Relaxed surfaces of NZr2C2Hf2O2 (R-3m)

Miller indices refer to the conventional cell with roughly a = 3.3 Å, c = 35.4 Å. A slab's termination, or an adsorbate's site, needn't be the most stable one. Unless it was free, the lattice is the bulk crystal's, which may come from another functional.

A (0001) slab (2 C, 2 Hf, 1 N, 2 O and 2 Zr atoms), relaxed in RPBE:
9
Lattice="3.2977 0 0 -1.6489 2.8559 0 0 0 25.0758" pbc="T T F"
O 0 0 7.5
Hf 0 1.904 8.449
C 1.649 0.952 9.83
Zr 0 0 11.187
N 0 1.904 12.538
Zr 1.649 0.952 13.889
C 0 0 15.246
Hf 0 1.904 16.627
O 1.649 0.952 17.576

A (0001) slab with CO added as an adsorbate (9 C, 8 Hf, 4 N, 9 O and 8 Zr atoms), relaxed in RPBE with the first 20 atoms held:
38
Lattice="6.5954 0 0 -3.2977 5.7118 0 0 0 25.0758" pbc="T T F"
O 0 0 6.25
O 3.298 0 6.25
O -1.649 2.856 6.25
O 1.649 2.856 6.25
Hf 0 1.904 7.199
Hf 3.298 1.904 7.199
Hf -1.649 4.76 7.199
Hf 1.649 4.76 7.199
C 1.649 0.952 8.58
C 4.947 0.952 8.58
C 0 3.808 8.58
C 3.298 3.808 8.58
Zr 0 0 9.937
Zr 3.298 0 9.937
Zr -1.649 2.856 9.937
Zr 1.649 2.856 9.937
N 0 1.904 11.288
N 3.298 1.904 11.288
N -1.649 4.76 11.288
N 1.649 4.76 11.288
Zr 1.649 0.952 12.64
Zr 4.947 0.952 12.64
Zr 0 3.808 12.639
Zr 3.298 3.808 12.639
C 0 0 13.996
C 3.298 0 13.996
C -1.649 2.856 13.996
C 1.649 2.856 13.996
Hf 0 1.904 15.378
Hf 3.298 1.904 15.378
Hf -1.649 4.76 15.377
Hf 1.649 4.76 15.377
O 1.648 0.952 16.327
O 4.947 0.952 16.327
O 0 3.808 16.325
O 3.298 3.808 16.326
O 0 1.527 19.981
C 0 0.425 20.275
